Relaxed structures from a DFT study of a stack of amorphous HfO2 between TaN(001) electrodes

They can include metastable forms and reference structures, such as a clean host or a free molecule. Learned potentials proposed many of the starting structures, and made any amorphous part.

A periodic cell (Hf57N65O114Ta65), relaxed in r2SCAN:
301
Lattice="11.2093 0 0 0 11.2093 0 0.0931 0.4669 27.5963" pbc="T T T"
Ta 7.054 1.597 0.03
Ta 8.605 4.009 0
N 10.982 4.522 0.032
Ta 8.231 8.524 0.045
Ta 2.991 0.717 0.146
Ta 4.708 3.131 0.133
Ta 6.349 5.624 0.069
N 8.423 6.273 0.06
Ta 10.531 6.933 0.064
N 5.792 8.034 0.138
Ta 1.005 9.316 0.073
Ta 9.78 10.893 0.073
N 0.717 0.25 0.19
N 9.308 1.943 0.204
Ta 0.346 2.368 0.219
Ta 1.967 4.805 0.16
Ta 3.564 7.519 0.204
N 3.289 9.748 0.25
Ta 5.384 10.406 0.176
N 7.594 10.634 0.178
Ta 1.584 7.197 2.029
Ta 2.323 2.917 2.128
N 8.888 4.208 2.083
Ta 3.968 5.473 2.076
N 7.95 8.324 2.064
Ta 4.981 1.139 2.18
Ta 6.722 3.678 2.162
N 6.189 5.841 2.187
N 10.605 6.719 2.245
Ta 10.131 8.902 2.199
N 9.662 11.206 2.229
N 2.71 0.79 2.268
Ta 9.158 2.128 2.315
N 0.186 2.322 2.334
N 4.516 3.316 2.309
Ta 8.392 6.243 2.258
N 1.208 9.25 2.298
N 5.545 10.171 2.262
Ta 0.588 0.087 2.399
N 7.135 1.464 2.421
N 1.843 5.072 2.422
N 3.691 7.671 2.415
Ta 5.852 8.003 2.438
Ta 3.352 9.875 2.446
Ta 7.678 10.469 2.382
Ta 10.955 4.541 2.454
N 4.179 5.331 4.309
Ta 7.959 8.478 4.291
Ta 2.841 0.554 4.415
N 4.934 1.147 4.416
Ta 0.151 2.583 4.429
N 6.73 3.806 4.365
Ta 8.939 4.141 4.373
Ta 6.247 6.002 4.388
Ta 10.506 6.62 4.427
N 1.509 7.211 4.377
Ta 5.344 10.2 4.449
Ta 9.836 10.933 4.427
N 9.258 1.872 4.515
N 2.369 2.872 4.48
Ta 1.038 9.433 4.504
N 0.691 0.45 4.579
Ta 4.632 3.26 4.646
Ta 2.059 5.107 4.612
N 8.385 6.302 4.593
Ta 3.765 7.474 4.575
N 10.137 8.766 4.567
N 7.564 10.641 4.637
Ta 7.07 1.589 4.682
N 11.105 4.642 4.731
N 5.826 8.132 4.728
N 3.212 9.598 4.658
N 8.009 8.391 6.356
N 2.932 0.824 6.578
N 0.133 2.331 6.621
N 8.768 4.265 6.586
Ta 4.006 5.566 6.625
N 6.252 5.793 6.626
N 0.971 9.162 6.62
Ta 5.064 1.262 6.703
Ta 9.182 2.094 6.699
Ta 6.717 3.603 6.664
N 1.856 4.866 6.69
N 10.628 6.706 6.657
Ta 1.627 7.045 6.682
N 3.689 7.786 6.743
N 5.358 10.246 6.691
N 9.737 11.047 6.663
Ta 0.792 0.193 6.777
N 7.226 1.285 6.81
N 4.411 3.42 6.751
Ta 3.098 9.894 6.796
Ta 2.251 2.785 6.926
Ta 5.93 8.032 6.887
Ta 10.9 4.515 6.98
Ta 8.391 6.402 6.987
Ta 10.02 8.834 6.975
Ta 7.596 10.362 7.028
Ta 2.775 0.74 8.828
Ta 4.691 3.214 8.825
Ta 1.976 5.171 8.812
N 4.123 5.456 8.839
N 1.595 7.236 8.824
Ta 0.985 9.308 8.806
N 4.94 1.021 8.901
Ta 7.007 1.704 8.884
N 9.265 1.953 8.857
Ta 0.222 2.511 8.866
N 6.782 3.816 8.858
Ta 9.004 4.117 8.931
Ta 6.252 5.981 8.872
Ta 10.541 6.806 8.92
Ta 3.931 7.64 8.88
Ta 5.44 10.031 8.91
Ta 9.805 11.033 8.86
N 0.646 0.334 8.992
N 3.195 9.747 9
N 2.461 2.954 9.142
N 11.128 4.709 9.247
Ta 7.997 8.464 9.241
N 7.576 10.698 9.179
N 8.434 6.268 9.275
N 10.094 8.909 9.324
N 5.952 8.02 9.671
O 6.826 1.438 10.889
O 2.003 5.179 10.924
O 1.116 9.268 10.85
O 3.024 0.768 10.964
O 0.304 2.548 10.992
O 9.155 4.128 10.981
O 6.359 5.744 11.007
O 3.671 7.707 10.984
O 5.055 10.15 11.033
O 9.727 11.216 11.023
O 4.624 3.107 11.078
O 10.46 6.825 11.077
Hf 7.769 10.808 11.321
Hf 2.428 3 11.368
Hf 8.364 5.937 11.508
Hf 2.998 9.765 11.461
Hf 11.141 4.682 11.641
Hf 10.467 8.979 11.571
Hf 5.735 7.665 11.749
Hf 5.006 1.035 11.791
Hf 10.838 1.319 12.544
Hf 2.786 6.396 12.475
Hf 5.354 4.214 12.828
O 4.729 6.164 12.805
O 0.054 10.543 12.802
O 6.424 11.196 12.83
O 7.51 7.316 12.85
O 3.185 4.272 13.037
O 2.459 8.354 12.963
O 1.792 1.871 13.061
O 7.331 4.289 13.111
O 9.654 5.46 13.115
O 8.935 1.686 13.25
O 3.394 10.733 13.246
O 0.98 5.733 13.296
O 8.652 9.999 13.285
O 10.819 3.324 13.444
O 4.971 2.215 13.487
O 10.594 8.164 13.505
O 5.318 8.595 13.629
Hf 1.554 3.764 14.106
Hf 8.918 3.699 14.155
Hf 7.616 0.48 14.331
Hf 7.292 8.427 14.51
O 0.164 0.917 14.642
Hf 10.795 6.482 14.619
Hf 3.533 8.856 14.596
Hf 10.487 9.944 14.593
Hf 2.368 0.653 14.704
O 5.328 4.334 15.022
O 3.049 6.922 15.027
O 1.674 9.909 15.111
O 7.025 2.08 15.332
O 2.81 2.694 15.372
O 6.591 10.152 15.352
O 4.222 0.443 15.578
O 9.372 5.308 15.585
Hf 4.87 2.415 15.683
O 0.785 4.98 15.745
O 9.041 8.697 15.704
O 9.092 11.332 15.652
O 6.707 7.072 15.773
O 0.584 7.586 16.034
O 9.434 2.775 16.055
Hf 10.863 1.258 16.544
Hf 6.006 5.466 16.538
O 10.931 10.321 16.63
Hf 2.191 6.177 16.712
O 3.625 9.287 16.699
O 1.696 0.89 16.908
Hf 5.459 10.575 17.016
Hf 1.315 9.218 17.093
O 4.144 5.697 17.196
O 5.754 1.406 17.292
O 7.061 3.874 17.288
Hf 10.152 4.499 17.298
Hf 7.805 1.838 17.366
O 0.361 3.022 17.431
Hf 9.062 9.783 17.478
O 7.397 10.917 17.749
O 4.124 3.065 17.913
O 9.591 0.71 18.071
O 2.238 7.608 18.068
Hf 2.105 2.441 18.21
O 5.641 8.865 18.266
O 8.822 5.591 18.447
O 11.263 5.91 18.464
O 10.787 8.725 18.529
O 9.22 3.13 18.638
O 2.266 4.694 18.578
O 6.19 5.792 18.735
O 8.22 8.3 18.655
O 4.343 11.044 18.722
Hf 3.708 8.937 18.894
O 1.906 9.995 18.941
Hf 4.241 5.045 19.232
Hf 4.961 1.622 19.305
O 6.936 2.275 19.323
Hf 7.516 4.293 19.354
Hf 9.734 7.16 19.4
O 0.793 1.592 19.595
O 4.211 7.104 19.612
Hf 6.449 7.705 19.729
Hf 9.994 1.581 19.909
O 3.117 2.192 20.09
Hf 1.279 5.653 20.137
O 10.402 10.802 20.361
Hf 0.78 9.623 20.506
O 5.449 3.935 20.608
O 8.381 0.72 20.771
O 8.009 6.654 20.772
O 1.667 7.648 20.874
O 0.754 3.925 20.971
O 3.193 5.344 21.037
O 10.624 6.008 21.032
O 4.207 9.218 20.96
O 7.075 9.269 21.007
O 5.535 0.843 21.092
O 8.424 3.559 21.065
O 10.228 8.527 21.108
Hf 1.585 1.964 21.519
O 5.622 6.869 21.524
Hf 8.865 10.165 21.66
Hf 7.16 1.895 21.816
O 10.662 2.045 21.828
Hf 3.565 7.404 21.845
O 1.686 10.964 21.764
Hf 10.113 4.189 22.03
Hf 5.591 10.243 22.137
Hf 4.587 4.254 22.545
Hf 7.236 6.89 22.705
O 2.898 3.07 22.786
Hf 10.457 7.313 22.763
O 7.179 11.275 22.894
O 9.168 5.764 23.15
O 8.709 8.448 23.18
O 9.854 11.054 23.192
O 5.843 2.596 23.269
O 6.494 5.059 23.335
O 2.649 8.667 23.315
O 8.688 2.69 23.41
O 3.904 6.021 23.379
O 5.923 8.55 23.447
O 4.234 11.131 23.42
O 11.19 3.768 23.646
O 0.792 6.372 23.626
O 1.214 1.343 23.657
Hf 2.326 10.702 23.809
O 11.217 8.88 23.883
Hf 10.389 1.691 24.045
Hf 7.395 3.758 24.703
Hf 2.273 2.92 24.81
Hf 9.57 9.754 24.82
Hf 5.251 1.212 24.889
O 4.233 3.763 24.88
Hf 1.514 7.876 25.013
Hf 11.085 5.045 25.264
O 3.081 1.168 25.366
Hf 4.204 5.767 25.406
O 7.121 1.886 25.493
Hf 5.839 8.601 25.476
O 9.851 0.486 25.607
O 9.121 4.443 25.567
O 2.019 5.174 25.574
O 6.122 6.552 25.555
O 3.723 7.824 25.608
O 7.839 9.001 25.631
O 1.671 9.882 25.562
O 0.385 2.843 25.747
O 10.764 6.997 25.655
O 5.511 10.579 25.687
N 6.659 4.143 26.686
N 10.348 9.383 26.727
N 5.036 1.647 26.915
N 1.604 7.52 27.334
N 2.619 3.237 27.4
N 4.228 5.773 27.508
